Relaxed point defects in CaO2 (C2/c)

Each is one defect in a periodic cell, named by the atoms that it adds and removes. Nearby atoms may have rearranged, and its site needn't be the most stable one. Unless it was free, the lattice is the bulk crystal's, which may come from another functional.

Ca in place of one O atom (Ca25O47, charge +2), relaxed in r2SCAN+rVV10:
72
Lattice="-6.556 5.4235 6.2754 6.556 5.4235 -6.2754 -6.9524 5.4235 -5.9971" pbc="T T T"
Ca -1.224 9.675 -10.611
O -0.674 8.464 -8.651
O -4.04 10.303 -8.52
Ca -2.701 12.083 -7.681
Ca -2.813 8.497 -7.615
Ca 0.448 10.158 -7.548
O -1.489 6.733 -6.782
O 1.862 8.523 -6.715
O -1.61 10.286 -6.587
O -4.921 12.108 -6.558
O -4.949 8.299 -6.352
O -1.927 5.852 -5.68
O 4.506 5.969 -5.717
O 1.162 7.788 -5.623
O -2.247 9.503 -5.498
O -5.624 11.355 -5.466
O -5.58 15.089 -5.477
O -5.63 7.509 -5.271
Ca -3.969 5.821 -4.953
Ca 2.394 6.006 -4.573
Ca -0.944 7.751 -4.585
Ca -1.017 11.373 -4.557
Ca -0.976 4.114 -4.475
Ca -7.932 7.779 -4.503
Ca -4.34 9.667 -4.519
Ca -7.753 11.434 -4.467
Ca -4.396 13.196 -4.527
O 3.595 7.806 -3.667
O 3.568 4.137 -3.645
O 0.231 5.943 -3.564
O -3.182 7.725 -3.578
O 0.237 9.571 -3.628
O -3.184 4.213 -3.514
O -3.135 11.405 -3.545
O -6.52 13.213 -3.499
O -6.473 9.302 -3.392
Ca -5.349 7.028 -3.011
O -7.279 6.178 -2.803
O -4.022 5.073 -2.61
O -0.422 3.063 -2.467
O -0.459 6.707 -2.482
O -3.75 8.551 -2.451
O -7.116 10.305 -2.471
O -0.458 10.289 -2.519
O -3.814 12.153 -2.452
O -10.595 8.516 -2.276
O -10.578 12.105 -2.287
Ca -2.611 3.113 -1.485
Ca 0.794 4.877 -1.521
Ca 0.767 8.48 -1.53
Ca -9.284 10.278 -1.47
Ca -2.568 10.348 -1.459
Ca -2.534 6.735 -1.425
Ca -5.911 12.161 -1.435
Ca -6.102 8.787 -1.088
O -4.882 6.814 -0.62
O -1.397 1.326 -0.544
O -1.385 4.92 -0.537
O -1.357 8.55 -0.456
O -11.469 10.262 -0.416
O -8.158 8.503 -0.334
O -4.724 10.376 -0.343
O -2.065 4.208 0.587
O -5.42 6.038 0.553
O -2.054 7.792 0.628
O -8.801 7.758 0.775
O -5.373 9.648 0.804
Ca -4.197 4.178 1.642
Ca -4.17 7.778 1.653
O -2.956 5.967 2.575
O -6.321 7.734 2.688
Ca -5.802 6.64 4.735

Ca in place of one O atom (Ca25O47, charge -2), loosely relaxed in r2SCAN+rVV10:
72
Lattice="-6.556 5.4235 6.2754 6.556 5.4235 -6.2754 -6.9524 5.4235 -5.9971" pbc="T T T"
Ca -0.911 9.824 -10.816
O -0.527 8.732 -8.74
O -3.918 10.428 -8.7
Ca 0.565 6.851 -7.74
Ca -2.878 8.593 -7.714
Ca -2.711 12.171 -7.625
O -1.557 6.84 -6.892
O 1.816 8.57 -6.703
O -1.613 10.365 -6.664
O -4.873 8.492 -6.636
O -4.849 12.016 -6.596
O -1.777 5.745 -5.916
O 4.464 5.962 -5.687
O -5.298 14.782 -5.679
O 1.077 7.862 -5.618
O -2.129 9.532 -5.558
O -5.595 11.332 -5.496
Ca -3.95 5.744 -5.026
O -6.145 6.396 -4.889
Ca -4.234 9.485 -4.765
Ca 2.348 6.025 -4.63
Ca -1.058 7.667 -4.642
Ca -7.727 11.448 -4.557
Ca -4.34 13.071 -4.501
Ca -1.004 4.09 -4.412
Ca -7.863 7.738 -4.4
Ca -0.921 11.292 -4.439
O -3.146 7.547 -3.954
O 3.651 4.174 -3.809
O 3.574 7.8 -3.753
O 0.243 5.889 -3.602
O -3.212 4.181 -3.466
O -6.334 9.395 -3.53
O 0.076 9.409 -3.462
O -3.216 11.23 -3.466
O -6.502 13.266 -3.534
Ca -5.203 7.153 -3.069
O -7.119 10.281 -2.598
O -3.998 5.06 -2.527
O -0.399 6.62 -2.485
O -0.515 3.079 -2.398
O -0.465 10.292 -2.365
O -10.553 12.112 -2.383
O -3.838 12.117 -2.422
O -10.57 8.525 -2.344
O -7.21 6.832 -2.179
Ca 0.917 4.751 -1.558
Ca -2.465 6.818 -1.623
Ca 0.817 8.389 -1.574
O -4.069 8.478 -1.624
Ca -9.287 10.319 -1.575
Ca -2.657 3.155 -1.43
Ca -2.693 10.297 -1.365
Ca 0.793 1.306 -1.278
Ca -6.041 5.037 -1.101
Ca -6.348 8.733 -1.067
O -4.568 7.288 -0.808
O -1.398 4.953 -0.558
O -11.386 10.183 -0.565
O -1.515 1.355 -0.531
O -1.272 8.582 -0.487
O -5.05 10.543 -0.274
O -8.454 8.644 -0.116
O -2.019 4.195 0.592
O -1.977 7.793 0.573
O -5.47 9.617 0.826
O -5.511 5.888 0.864
O -8.764 7.616 0.908
Ca -4.223 7.686 1.517
Ca -4.302 4.244 1.677
O -2.885 5.972 2.498
O -6.336 7.758 2.8

Ca in place of one O atom (Ca25O47, charge -4), loosely relaxed in r2SCAN+rVV10:
72
Lattice="-6.556 5.4235 6.2754 6.556 5.4235 -6.2754 -6.9524 5.4235 -5.9971" pbc="T T T"
Ca -0.852 10.053 -10.593
O -0.573 8.664 -8.717
O -3.942 10.417 -8.749
Ca 0.583 6.927 -7.776
Ca -2.881 8.563 -7.725
Ca -2.674 12.083 -7.733
O -1.533 6.774 -6.871
O -4.849 8.575 -6.717
O -1.652 10.231 -6.677
O 1.824 8.542 -6.649
O -4.864 12.023 -6.633
O -1.802 5.705 -5.865
O 4.479 6.029 -5.705
O 1.033 7.889 -5.563
O -5.422 14.775 -5.553
O -2.158 9.493 -5.498
O -5.585 11.311 -5.521
O -6.063 6.562 -4.956
Ca -4.283 9.354 -4.757
Ca -3.895 5.482 -4.654
Ca 2.371 6.133 -4.611
Ca -1.101 7.628 -4.599
Ca -7.74 11.527 -4.605
Ca -4.182 13.019 -4.592
Ca -7.877 7.793 -4.515
Ca -0.916 11.255 -4.422
O -3.167 7.503 -3.895
O -2.883 3.733 -3.837
O 3.668 4.179 -3.839
O 0.21 5.914 -3.568
O -6.504 13.298 -3.569
O -6.428 9.374 -3.469
O -3.213 11.14 -3.486
O 0.08 9.406 -3.419
Ca -5.286 7.115 -2.974
O -7.138 10.422 -2.634
O -7.334 6.384 -2.508
O -3.887 12.024 -2.471
O -0.437 3.069 -2.365
O -0.452 6.652 -2.448
O -10.56 12.104 -2.362
O -4.226 5.298 -2.254
O -10.629 8.51 -2.313
O -0.431 10.311 -2.32
Ca -2.78 3.355 -1.677
O -4.094 8.572 -1.664
Ca 0.896 4.787 -1.579
Ca -2.618 6.782 -1.593
Ca 0.757 8.411 -1.486
Ca -9.347 10.301 -1.493
Ca -2.649 10.329 -1.341
Ca 0.882 1.321 -1.232
Ca -6.034 4.99 -1.062
Ca -6.241 9.038 -1.11
O -4.69 7.523 -0.719
O -1.55 1.446 -0.575
O -1.382 4.973 -0.587
O -1.316 8.593 -0.39
O -11.36 10.14 -0.395
O -8.274 8.534 -0.33
O -4.929 10.675 -0.278
O -2.038 4.262 0.569
O -8.575 7.407 0.576
O -2.09 7.755 0.568
O -5.394 9.775 0.831
O -5.494 5.912 0.906
Ca -4.239 7.723 1.55
Ca -4.293 4.263 1.675
Ca -7.465 9.383 1.795
O -2.937 2.47 2.549
O -2.889 5.953 2.531
O -6.306 7.698 2.833

Ca in place of one O atom (Ca25O47, charge +1, atomic moments summing to 0.9 μB), loosely relaxed in r2SCAN+rVV10:
72
Lattice="-6.556 5.4235 6.2754 6.556 5.4235 -6.2754 -6.9524 5.4235 -5.9971" pbc="T T T"
Ca -1.217 9.7 -10.614
O -0.677 8.489 -8.662
O -4.043 10.308 -8.511
Ca -2.681 12.077 -7.688
Ca -2.83 8.5 -7.606
Ca 0.456 10.188 -7.561
O -1.514 6.737 -6.808
O 1.854 8.53 -6.711
O -1.603 10.302 -6.613
O -4.922 12.102 -6.551
O -4.96 8.309 -6.348
O -1.841 5.741 -5.77
O 4.487 5.981 -5.708
O 1.136 7.827 -5.609
O -2.233 9.517 -5.524
O -5.561 15.082 -5.501
O -5.573 11.313 -5.446
O -5.646 7.475 -5.302
Ca -3.908 5.803 -4.992
Ca -0.986 7.714 -4.587
Ca -1.019 11.353 -4.554
Ca -0.962 4.082 -4.476
Ca 2.375 6.037 -4.531
Ca -7.91 7.773 -4.509
Ca -7.742 11.44 -4.496
Ca -4.391 13.183 -4.531
Ca -4.277 9.581 -4.418
O -3.128 7.539 -3.785
O 3.619 7.819 -3.668
O 3.564 4.14 -3.64
O 0.219 9.551 -3.61
O -3.174 4.188 -3.526
O 0.216 5.931 -3.54
O -3.125 11.421 -3.528
O -6.525 13.233 -3.511
O -6.525 9.337 -3.447
Ca -5.264 7.046 -3.023
O -7.245 6.177 -2.843
O -4.031 5.015 -2.609
O -0.419 3.054 -2.455
O -0.439 6.711 -2.45
O -7.1 10.347 -2.491
O -0.471 10.287 -2.503
O -3.825 12.168 -2.446
O -10.598 8.5 -2.276
O -10.574 12.094 -2.296
O -3.981 8.694 -2.171
Ca -2.622 3.136 -1.485
Ca 0.789 4.869 -1.492
Ca -2.572 6.842 -1.515
Ca 0.761 8.479 -1.527
Ca -9.252 10.245 -1.506
Ca -2.62 10.345 -1.433
Ca -5.927 12.198 -1.438
Ca -6.031 8.855 -1.11
O -1.425 4.969 -0.557
O -1.414 1.331 -0.541
O -4.914 6.799 -0.549
O -8.097 8.443 -0.363
O -1.343 8.571 -0.447
O -11.455 10.249 -0.448
O -4.8 10.502 -0.24
O -2.061 4.214 0.572
O -5.432 5.977 0.603
O -2.055 7.809 0.623
O -8.796 7.753 0.753
O -5.369 9.653 0.858
Ca -4.201 4.183 1.641
Ca -4.17 7.766 1.637
O -2.944 5.962 2.565
O -6.322 7.712 2.706
Ca -5.803 6.626 4.747

Ca in place of one O atom (Ca25O47, charge -1, atomic moments summing to 0.9 μB), loosely relaxed in r2SCAN+rVV10:
72
Lattice="-6.556 5.4235 6.2754 6.556 5.4235 -6.2754 -6.9524 5.4235 -5.9971" pbc="T T T"
Ca -0.94 9.797 -10.816
O -0.543 8.694 -8.735
O -3.919 10.403 -8.698
Ca -2.859 8.585 -7.694
Ca -2.739 12.168 -7.621
O -1.522 6.812 -6.869
O 1.807 8.552 -6.707
O -4.854 8.483 -6.591
O -1.634 10.358 -6.624
O -4.844 12.002 -6.584
O -1.883 5.836 -5.817
O 4.46 5.955 -5.713
O -5.31 14.777 -5.666
O 1.102 7.805 -5.627
O -2.13 9.517 -5.515
O -5.613 11.344 -5.49
Ca -4.013 5.738 -4.986
O -6.193 6.373 -4.888
Ca -4.255 9.55 -4.743
Ca 2.366 5.991 -4.643
Ca -1.023 7.693 -4.613
Ca -0.886 11.323 -4.472
Ca -7.726 11.436 -4.535
Ca -4.338 13.079 -4.5
Ca -1.023 4.106 -4.404
Ca -7.915 7.74 -4.42
O 3.658 4.161 -3.806
O -3.166 7.619 -3.808
O 3.549 7.782 -3.754
O 0.26 5.883 -3.614
O -6.368 9.374 -3.515
O 0.132 9.434 -3.496
O -3.181 11.257 -3.485
O -6.503 13.247 -3.533
O -3.222 4.213 -3.435
Ca -5.299 7.158 -3.098
O -7.128 10.269 -2.57
O -4.032 5.09 -2.518
O -0.389 6.615 -2.502
O -0.513 3.075 -2.402
O -0.418 10.305 -2.402
O -10.553 12.125 -2.366
O -3.823 12.111 -2.428
O -10.56 8.539 -2.349
O -7.229 6.803 -2.154
O -4.031 8.527 -1.769
Ca 0.924 4.739 -1.555
Ca -2.43 6.756 -1.576
Ca 0.84 8.387 -1.584
Ca -9.302 10.34 -1.543
Ca -5.969 12.237 -1.48
Ca -2.661 3.139 -1.43
Ca -2.589 10.321 -1.425
Ca 0.798 1.309 -1.28
Ca -6.074 4.98 -1.125
Ca -6.421 8.682 -1.063
O -4.509 7.432 -0.903
O -1.509 1.36 -0.541
O -1.378 4.922 -0.548
O -1.268 8.562 -0.509
O -11.393 10.185 -0.542
O -4.979 10.421 -0.331
O -8.487 8.678 -0.121
O -2.041 4.197 0.593
O -1.971 7.785 0.56
O -5.467 5.944 0.776
O -5.477 9.598 0.793
O -8.755 7.645 0.908
Ca -4.205 7.699 1.547
Ca -4.291 4.253 1.655
O -2.889 5.982 2.515
O -6.319 7.783 2.79

Ca in place of one O atom (Ca25O47, charge -3, atomic moments summing to 0.9 μB), loosely relaxed in r2SCAN+rVV10:
72
Lattice="-6.556 5.4235 6.2754 6.556 5.4235 -6.2754 -6.9524 5.4235 -5.9971" pbc="T T T"
Ca -0.91 9.826 -10.817
O -0.538 8.752 -8.741
O -3.913 10.433 -8.716
Ca 0.485 6.85 -7.721
Ca -2.871 8.611 -7.732
Ca -2.693 12.184 -7.637
O -1.638 6.922 -6.749
O -4.856 8.482 -6.686
O 1.798 8.569 -6.691
O -1.612 10.376 -6.669
O -4.831 12.022 -6.621
O -1.784 5.748 -5.864
O 4.465 5.96 -5.698
O -5.299 14.764 -5.666
O 1.069 7.859 -5.599
O -2.11 9.562 -5.54
O -5.583 11.343 -5.523
Ca -3.941 5.723 -4.994
O -6.144 6.344 -4.918
Ca -4.242 9.481 -4.79
Ca 2.351 6.03 -4.637
Ca -1.067 7.686 -4.599
Ca -7.667 11.334 -4.459
Ca -4.34 13.06 -4.492
Ca -0.975 4.08 -4.45
Ca -7.841 7.744 -4.408
Ca -0.923 11.302 -4.432
O -3.145 7.54 -3.924
O 3.641 4.174 -3.83
O 3.576 7.798 -3.754
O -6.208 9.18 -3.719
O 0.249 5.888 -3.592
O -3.192 4.154 -3.465
O -3.214 11.243 -3.456
O -6.483 13.305 -3.535
O 0.077 9.413 -3.438
Ca -5.219 7.172 -3.095
O -3.978 5.039 -2.525
O -0.401 6.608 -2.471
O -0.513 3.082 -2.407
O -7.273 10.546 -2.372
O -10.56 12.14 -2.407
O -3.858 12.117 -2.409
O -10.567 8.528 -2.344
O -0.473 10.297 -2.347
O -7.218 6.79 -2.219
Ca 0.918 4.747 -1.555
Ca -2.471 6.788 -1.584
Ca 0.814 8.38 -1.556
O -4.052 8.453 -1.601
Ca -9.311 10.369 -1.556
Ca -2.667 3.138 -1.426
Ca -2.709 10.289 -1.364
Ca 0.802 1.295 -1.28
Ca -6.341 8.865 -1.236
Ca -6.039 5.067 -1.114
O -4.597 7.27 -0.818
O -1.513 1.349 -0.543
O -1.389 4.919 -0.547
O -1.28 8.568 -0.473
O -11.389 10.168 -0.545
O -4.976 10.57 -0.3
O -8.397 8.629 -0.149
O -2.049 4.177 0.589
O -1.945 7.732 0.584
O -5.462 9.631 0.764
O -5.521 5.865 0.878
O -8.768 7.641 0.898
Ca -4.237 7.681 1.482
Ca -4.304 4.234 1.679
O -2.925 5.97 2.47
O -6.333 7.758 2.794

Ca in place of one O atom (Ca25O47, charge -5, atomic moments summing to 0.9 μB), loosely relaxed in r2SCAN+rVV10:
72
Lattice="-6.556 5.4235 6.2754 6.556 5.4235 -6.2754 -6.9524 5.4235 -5.9971" pbc="T T T"
Ca -0.875 9.983 -10.674
O -3.927 10.432 -8.759
O -0.568 8.721 -8.742
Ca -2.871 8.598 -7.775
Ca 0.405 6.949 -7.673
Ca -2.65 12.13 -7.721
O -4.831 8.536 -6.75
O -1.648 10.287 -6.67
O -1.747 7.012 -6.563
O 1.795 8.553 -6.62
O -4.813 12.026 -6.638
O -1.811 5.757 -5.784
O 4.469 6.005 -5.741
O -5.379 14.726 -5.58
O 1.031 7.875 -5.526
O -5.554 11.327 -5.535
O -2.113 9.609 -5.438
O -6.081 6.361 -5.01
Ca -3.903 5.557 -4.78
Ca -4.279 9.394 -4.776
Ca 2.365 6.092 -4.641
Ca -1.106 7.705 -4.506
Ca -7.815 7.761 -4.521
Ca -4.254 13.035 -4.514
Ca -7.627 11.293 -4.375
Ca -0.907 11.308 -4.412
O 3.632 4.179 -3.873
O -3.169 7.496 -3.844
O 3.614 7.84 -3.752
O -6.191 9.044 -3.751
O -2.949 3.853 -3.711
O 0.234 5.904 -3.567
O -6.465 13.338 -3.558
O -3.207 11.217 -3.451
O 0.099 9.429 -3.383
Ca -5.3 7.122 -3.07
O -7.329 6.352 -2.529
O -0.445 3.075 -2.406
O -0.428 6.62 -2.435
O -10.571 12.149 -2.419
O -3.9 12.075 -2.411
O -4.128 5.152 -2.314
O -10.574 8.516 -2.325
O -0.441 10.327 -2.299
O -7.392 10.821 -2.247
Ca -2.726 3.231 -1.555
Ca 0.906 4.772 -1.56
Ca -2.572 6.736 -1.558
O -4.07 8.504 -1.607
Ca 0.775 8.376 -1.482
Ca -9.334 10.409 -1.495
Ca -6.266 9.18 -1.45
Ca -2.684 10.304 -1.357
Ca 0.882 1.295 -1.257
Ca -6.049 5.016 -1.095
O -4.74 7.423 -0.799
O -1.525 1.399 -0.601
O -1.361 4.905 -0.556
O -1.328 8.563 -0.409
O -11.342 10.081 -0.436
O -8.205 8.557 -0.345
O -4.907 10.674 -0.333
O -2.067 4.197 0.57
O -1.997 7.649 0.58
O -8.641 7.566 0.674
O -5.417 9.731 0.715
O -5.517 5.866 0.891
Ca -4.247 7.7 1.465
Ca -4.298 4.234 1.694
Ca -7.468 9.441 1.742
O -2.966 5.952 2.462
O -6.296 7.738 2.783

O in place of one Ca atom (Ca23O49, charge -2), loosely relaxed in r2SCAN+rVV10:
72
Lattice="-6.556 5.4235 6.2754 6.556 5.4235 -6.2754 -6.9524 5.4235 -5.9971" pbc="T T T"
Ca -1.167 9.665 -10.717
O -0.611 8.487 -8.665
O -3.93 10.345 -8.65
Ca -2.69 12.191 -7.731
Ca -2.748 8.541 -7.63
O 1.862 8.458 -6.762
O -1.543 10.333 -6.651
O -1.539 6.764 -6.615
O -4.842 8.56 -6.627
O -4.891 12.154 -6.618
O 4.511 5.765 -5.877
O 1.186 7.685 -5.676
O -2.192 5.969 -5.514
O -5.492 7.802 -5.502
O -2.18 9.553 -5.529
O -5.547 11.381 -5.511
O -5.568 14.975 -5.431
Ca 2.465 5.856 -4.796
Ca -0.964 4.133 -4.597
Ca -0.925 7.754 -4.586
Ca -0.952 11.371 -4.608
Ca -4.358 9.544 -4.527
Ca -7.736 11.29 -4.457
Ca -4.335 13.171 -4.54
Ca -4.39 5.99 -4.45
O 3.817 7.642 -4.05
O 3.627 4.068 -3.726
O 0.28 5.909 -3.671
O -3.094 4.103 -3.578
O 0.293 9.55 -3.648
O -3.113 11.361 -3.585
O -3.052 7.718 -3.537
O -6.524 13.16 -3.517
O -6.441 5.892 -3.397
O -6.218 9.986 -3.274
O 2.635 7.688 -3.197
O -0.341 6.725 -2.569
O -0.387 10.334 -2.557
O -0.375 3.12 -2.541
O -3.737 4.842 -2.45
O -3.806 8.426 -2.459
O -3.758 12.145 -2.479
O -7.136 6.598 -2.296
O -7.269 10.356 -2.309
O -10.561 12.156 -2.269
O -10.662 8.757 -1.973
Ca 0.885 4.918 -1.59
Ca -2.588 10.244 -1.563
Ca 0.767 1.34 -1.455
Ca -6.008 8.459 -1.523
Ca 0.733 8.56 -1.475
Ca -5.929 12.068 -1.495
Ca -2.495 3.046 -1.412
Ca -5.906 4.85 -1.414
Ca -2.538 6.601 -1.419
Ca -9.321 10.42 -1.277
O -1.38 1.167 -0.635
O -1.184 4.856 -0.577
O -4.74 6.715 -0.466
O -1.35 8.467 -0.527
O -4.764 10.247 -0.524
O -8.106 8.561 -0.379
O -11.514 10.418 -0.213
O -2.402 4.758 0.241
O -5.356 5.906 0.64
O -1.979 7.736 0.609
O -5.392 9.49 0.607
O -8.74 7.735 0.7
Ca -4.11 4.097 1.596
Ca -4.148 7.707 1.599
O -2.958 5.95 2.619
O -6.291 7.742 2.64

O in place of one Ca atom (Ca23O49, charge -4), loosely relaxed in r2SCAN+rVV10:
72
Lattice="-6.556 5.4235 6.2754 6.556 5.4235 -6.2754 -6.9524 5.4235 -5.9971" pbc="T T T"
Ca -1.085 9.723 -10.766
O -0.562 8.516 -8.667
O -3.924 10.273 -8.708
Ca -2.935 12.481 -7.811
Ca -2.69 8.609 -7.661
O 1.889 8.463 -6.846
O -4.804 8.609 -6.709
O -1.471 6.821 -6.572
O -1.558 10.361 -6.633
O -4.914 12.087 -6.555
O 4.542 5.825 -5.911
O 1.187 7.781 -5.725
O -2.233 5.997 -5.556
O -5.369 7.769 -5.606
O -2.155 9.535 -5.514
O -5.529 11.304 -5.441
O -5.483 14.804 -5.263
Ca 2.451 5.856 -4.814
Ca -0.99 4.106 -4.619
Ca -0.882 7.764 -4.567
Ca -4.31 9.496 -4.557
Ca -0.947 11.389 -4.647
Ca -4.435 5.911 -4.501
Ca -7.682 11.286 -4.495
Ca -4.312 13.127 -4.529
O 3.564 7.57 -3.93
O 3.699 4.067 -3.798
O 0.129 5.827 -3.689
O 0.245 9.59 -3.716
O -3.068 7.665 -3.551
O -3.098 11.327 -3.597
O -3.072 4.09 -3.548
O -6.372 9.615 -3.505
O -6.522 13.062 -3.448
O -6.401 6.018 -3.29
O 2.216 7.373 -3.284
O -0.355 3.096 -2.557
O -0.36 6.706 -2.571
O -0.396 10.36 -2.609
O -3.734 4.867 -2.456
O -3.754 8.439 -2.463
O -3.75 12.107 -2.489
O -7.062 10.325 -2.4
O -10.471 12.25 -2.3
O -7.248 6.557 -2.196
Ca 0.911 4.941 -1.643
Ca -5.984 8.372 -1.58
Ca 0.906 8.573 -1.553
O -10.665 9.326 -1.622
Ca -2.51 10.249 -1.569
Ca -2.498 3.07 -1.393
Ca -5.899 4.849 -1.36
Ca -2.518 6.624 -1.442
Ca -9.059 10.51 -1.395
Ca -5.885 12.107 -1.443
O -1.38 1.23 -0.69
O -1.206 4.906 -0.61
O -1.277 8.461 -0.569
O -4.73 10.218 -0.579
O -4.7 6.69 -0.457
O -8.029 8.548 -0.368
O -12.593 10.499 0.265
O -2.295 4.587 0.358
O -5.39 9.471 0.546
O -1.933 7.739 0.566
O -5.3 5.895 0.673
O -8.733 7.751 0.686
Ca -4.104 7.733 1.575
Ca -4.048 4.055 1.959
O -2.837 6.073 2.589
O -6.263 7.749 2.603
Ca -5.741 6.727 4.758

O in place of one Ca atom (Ca23O49, charge -1, atomic moments summing to 0.9 μB), loosely relaxed in r2SCAN+rVV10:
72
Lattice="-6.556 5.4235 6.2754 6.556 5.4235 -6.2754 -6.9524 5.4235 -5.9971" pbc="T T T"
Ca -1.149 9.561 -10.697
O -0.596 8.469 -8.653
O -3.929 10.328 -8.657
Ca -2.695 12.175 -7.719
Ca -2.738 8.53 -7.634
O 1.865 8.452 -6.763
O -1.54 10.337 -6.659
O -1.537 6.759 -6.611
O -4.841 8.552 -6.636
O -4.89 12.148 -6.623
O 4.62 5.817 -5.858
O 1.188 7.692 -5.67
O -2.198 5.971 -5.511
O -5.515 7.802 -5.53
O -2.185 9.563 -5.541
O -5.552 11.381 -5.518
O -5.576 14.969 -5.425
Ca 2.433 5.857 -4.756
Ca -0.971 4.141 -4.59
Ca -0.931 7.762 -4.584
Ca -0.956 11.37 -4.602
Ca -4.404 5.996 -4.477
Ca -4.372 9.543 -4.536
Ca -7.729 11.281 -4.451
Ca -4.334 13.159 -4.538
O 3.842 7.634 -4.091
O 3.644 4.078 -3.745
O 0.275 5.914 -3.667
O -3.109 4.121 -3.573
O 0.277 9.576 -3.609
O -3.123 11.341 -3.587
O -3.065 7.727 -3.549
O -6.506 13.131 -3.499
O -6.514 5.898 -3.415
O -6.193 10.008 -3.255
O 2.672 7.695 -3.23
O -0.344 6.736 -2.57
O -0.394 3.094 -2.534
O -3.778 4.868 -2.467
O -3.823 8.413 -2.462
O -0.417 10.344 -2.52
O -3.708 12.139 -2.459
O -7.119 6.62 -2.32
O -7.256 10.355 -2.297
O -10.548 12.149 -2.276
O -10.656 8.738 -1.983
Ca 0.869 4.919 -1.597
Ca -2.611 10.205 -1.62
Ca 0.805 1.329 -1.496
Ca -6 8.483 -1.503
Ca 0.732 8.553 -1.472
Ca -5.918 12.056 -1.481
Ca -2.527 3.107 -1.447
Ca -5.914 4.832 -1.398
Ca -2.541 6.603 -1.431
Ca -9.312 10.417 -1.27
O -1.197 4.862 -0.582
O -1.384 1.224 -0.547
O -4.759 6.712 -0.47
O -1.384 8.508 -0.521
O -4.695 10.255 -0.492
O -8.098 8.547 -0.371
O -11.519 10.394 -0.219
O -2.411 4.772 0.235
O -5.36 5.903 0.642
O -1.979 7.716 0.595
O -5.381 9.507 0.609
O -8.744 7.735 0.709
Ca -4.118 4.11 1.589
Ca -4.147 7.702 1.597
O -2.948 5.944 2.615
O -6.293 7.745 2.637

O in place of one Ca atom (Ca23O49, charge -3, atomic moments summing to 0.9 μB), loosely relaxed in r2SCAN+rVV10:
72
Lattice="-6.556 5.4235 6.2754 6.556 5.4235 -6.2754 -6.9524 5.4235 -5.9971" pbc="T T T"
Ca -1.065 9.698 -10.778
O -3.916 10.302 -8.694
O -0.559 8.5 -8.647
Ca -2.788 12.279 -7.766
Ca -2.706 8.57 -7.666
O 1.899 8.478 -6.729
O -4.816 8.595 -6.701
O -1.56 10.36 -6.658
O -1.502 6.773 -6.598
O -4.89 12.1 -6.596
O 4.547 5.816 -5.886
O 1.18 7.71 -5.67
O -2.256 5.958 -5.571
O -5.401 7.78 -5.59
O -2.179 9.549 -5.543
O -5.53 11.335 -5.478
O -5.446 14.788 -5.312
Ca 2.477 5.883 -4.787
Ca -0.977 4.123 -4.614
Ca -0.937 7.753 -4.582
Ca -4.331 9.507 -4.556
Ca -0.95 11.379 -4.637
Ca -4.436 5.922 -4.494
Ca -7.689 11.293 -4.488
Ca -4.306 13.117 -4.527
O 3.706 7.618 -3.915
O 3.697 4.077 -3.778
O 0.22 5.877 -3.7
O 0.23 9.551 -3.732
O -3.072 4.089 -3.554
O -3.078 7.667 -3.55
O -3.103 11.337 -3.583
O -6.367 9.674 -3.466
O -6.515 13.079 -3.454
O -6.406 5.953 -3.325
O 2.454 7.532 -3.173
O -0.368 3.115 -2.559
O -0.347 6.713 -2.584
O -0.403 10.327 -2.621
O -3.741 4.847 -2.454
O -3.761 8.437 -2.463
O -3.757 12.114 -2.477
O -7.093 10.349 -2.366
O -10.502 12.188 -2.276
O -7.172 6.574 -2.226
O -10.775 9.283 -1.814
Ca 0.9 4.929 -1.622
Ca -2.529 10.252 -1.558
Ca 0.77 1.323 -1.504
Ca -5.967 8.416 -1.549
Ca 0.803 8.557 -1.519
Ca -2.503 3.073 -1.401
Ca -5.888 4.847 -1.367
Ca -2.528 6.602 -1.421
Ca -9.109 10.456 -1.397
Ca -5.882 12.111 -1.436
O -1.401 1.233 -0.669
O -1.183 4.873 -0.596
O -1.305 8.462 -0.557
O -4.711 6.71 -0.451
O -4.722 10.242 -0.542
O -8.067 8.555 -0.395
O -12.525 10.482 0.195
O -2.367 4.722 0.279
O -1.938 7.746 0.588
O -5.386 9.5 0.58
O -5.319 5.91 0.668
O -8.732 7.75 0.679
Ca -4.113 7.736 1.59
Ca -4.082 4.079 1.793
O -2.86 6.045 2.593
O -6.278 7.75 2.613
